Relaxed structures: Fm-3m Au(111) on Immm Li2PdO2(011)

4 cells of Au(111) on 2 of Li2PdO2(011), with [10-1] along [100]; the film is strained by +2.8% and −1.8% in the plane and −0.7% along its normal. The learned potential PET-MAD placed the film on the substrate, for up to three pairs of terminations. DFT then relaxed up to 6 Å on each side of the interface, with the rest of the substrate held and the rest of the film rigid, and the same atoms of each slab alone.

The interface (20 Au, 28 Li, 28 O and 14 Pd atoms), relaxed in r2SCAN+rVV10:
90
Lattice="2.9884 0 0 0 9.8902 0 0 0 48" pbc="T T F"
Li 1.502 1.165 6.902
Li 0.008 6.11 6.902
O 0.005 2.253 7.329
O 1.499 7.198 7.329
Pd 1.498 3.559 7.818
Pd 0.004 8.504 7.818
O 0.003 4.852 8.319
O 1.498 9.797 8.319
Li 0.004 1.137 8.889
Li 1.498 6.083 8.889
Li 0.004 4.504 10.217
Li 1.499 9.449 10.217
O 0.001 0.811 10.749
O 1.495 5.756 10.749
Pd 1.495 2.097 11.258
Pd 0.001 7.042 11.258
O 0 3.381 11.767
O 1.494 8.326 11.767
Li 1.494 4.64 12.28
Li 0 9.585 12.28
Li 0 3.09 13.664
Li 1.494 8.035 13.664
O 1.494 4.349 14.177
O 0 9.294 14.177
Pd 1.494 0.688 14.7
Pd 0 5.633 14.7
O 0 1.972 15.224
O 1.494 6.918 15.224
Li 1.494 3.231 15.736
Li 0 8.177 15.736
Li 0 1.682 17.12
Li 1.494 6.627 17.12
O 1.494 2.941 17.633
O 0 7.886 17.633
Pd 0 4.225 18.156
Pd 1.494 9.17 18.156
O 0 0.564 18.68
O 1.494 5.509 18.68
Li 1.494 1.823 19.193
Li 0 6.768 19.193
Li 0 0.273 20.576
Li 1.494 5.218 20.576
O 1.494 1.532 21.089
O 0 6.477 21.089
Pd 0 2.817 21.613
Pd 1.494 7.762 21.613
O 1.494 4.101 22.136
O 0 9.046 22.136
Li 1.494 0.415 22.649
Li 0 5.36 22.649
Li 1.494 3.81 24.032
Li 0 8.755 24.032
O 1.494 0.124 24.545
O 0 5.069 24.545
Pd 1.494 6.354 25.048
Pd 2.988 1.409 25.051
O 1.492 2.692 25.564
O 0.001 7.638 25.559
Li 2.983 3.949 26.11
Li 1.497 8.894 26.104
Li 1.498 2.382 27.441
Li 2.978 7.322 27.43
O 2.96 3.591 27.994
O 1.514 8.542 27.985
Pd 1.456 4.869 28.548
Pd 0.029 9.812 28.55
O 2.946 6.182 28.942
O 1.527 1.232 28.957
Li 0.051 2.392 29.447
Li 1.437 7.344 29.437
Au 0.756 3.981 31.597
Au 0.564 8.918 31.577
Au 2.047 1.482 31.715
Au 2.257 6.427 31.739
Au 0.622 2.278 34.038
Au 2.173 4.736 34.031
Au 0.7 7.232 34.047
Au 2.14 9.684 34.019
Au 0.664 0.597 36.38
Au 2.158 3.069 36.38
Au 0.664 5.542 36.38
Au 2.158 8.014 36.38
Au 2.159 1.405 38.731
Au 0.665 3.877 38.731
Au 2.159 6.35 38.731
Au 0.665 8.822 38.731
Au 0.667 2.22 41.138
Au 2.161 4.693 41.138
Au 0.667 7.165 41.138
Au 2.161 9.638 41.138

The slab of Immm Li2PdO2(011) alone (28 Li, 28 O and 14 Pd atoms), relaxed in r2SCAN+rVV10:
70
Lattice="2.9884 0 0 0 9.8902 0 0 0 35.84" pbc="T T F"
Li 1.502 1.165 6.666
Li 0.008 6.11 6.666
O 0.005 2.253 7.093
O 1.499 7.198 7.093
Pd 1.498 3.559 7.582
Pd 0.004 8.504 7.582
O 0.003 4.852 8.083
O 1.498 9.797 8.083
Li 0.004 1.137 8.653
Li 1.498 6.083 8.653
Li 0.004 4.504 9.981
Li 1.499 9.449 9.981
O 0.001 0.811 10.513
O 1.495 5.756 10.513
Pd 1.495 2.097 11.022
Pd 0.001 7.042 11.022
O 0 3.381 11.531
O 1.494 8.326 11.531
Li 1.494 4.64 12.044
Li 0 9.585 12.044
Li 0 3.09 13.428
Li 1.494 8.035 13.428
O 1.494 4.349 13.941
O 0 9.294 13.941
Pd 1.494 0.688 14.464
Pd 0 5.633 14.464
O 0 1.972 14.988
O 1.494 6.918 14.988
Li 1.494 3.231 15.501
Li 0 8.177 15.501
Li 0 1.682 16.884
Li 1.494 6.627 16.884
O 1.494 2.941 17.397
O 0 7.886 17.397
Pd 0 4.225 17.92
Pd 1.494 9.17 17.92
O 0 0.564 18.444
O 1.494 5.509 18.444
Li 1.494 1.823 18.957
Li 0 6.768 18.957
Li 0 0.273 20.34
Li 1.494 5.218 20.34
O 1.494 1.532 20.853
O 0 6.477 20.853
Pd 0 2.817 21.377
Pd 1.494 7.762 21.377
O 1.494 4.101 21.9
O 0 9.046 21.9
Li 1.494 0.415 22.413
Li 0 5.36 22.413
Li 1.494 3.81 23.796
Li 0 8.755 23.796
O 1.494 0.124 24.309
O 0 5.069 24.309
Pd 0 1.408 24.819
Pd 1.494 6.353 24.818
O 1.494 2.692 25.335
O 2.988 7.638 25.335
Li 0.001 3.946 25.874
Li 1.495 8.891 25.873
Li 1.495 2.368 27.209
Li 2.987 7.313 27.209
O 2.986 3.601 27.775
O 1.492 8.546 27.775
Pd 1.492 4.892 28.283
Pd 2.986 9.837 28.283
O 1.492 1.246 28.774
O 2.986 6.192 28.774
Li 2.987 2.339 29.193
Li 1.491 7.285 29.193

The strained slab of Fm-3m Au(111) alone (20 Au atoms), relaxed in r2SCAN+rVV10:
20
Lattice="2.9884 0 0 0 9.8902 0 0 0 23.04" pbc="T T F"
Au 2.159 1.544 6.813
Au 0.664 4.016 6.814
Au 2.158 6.489 6.814
Au 0.665 8.962 6.813
Au 0.663 2.312 9.181
Au 2.157 4.785 9.181
Au 0.663 7.258 9.181
Au 2.158 9.729 9.18
Au 0.663 0.617 11.524
Au 2.157 3.09 11.524
Au 0.663 5.562 11.524
Au 2.157 8.035 11.524
Au 2.159 1.425 13.876
Au 0.664 3.898 13.876
Au 2.159 6.37 13.876
Au 0.664 8.843 13.876
Au 0.666 2.241 16.283
Au 2.16 4.713 16.283
Au 0.666 7.186 16.283
Au 2.16 9.658 16.283
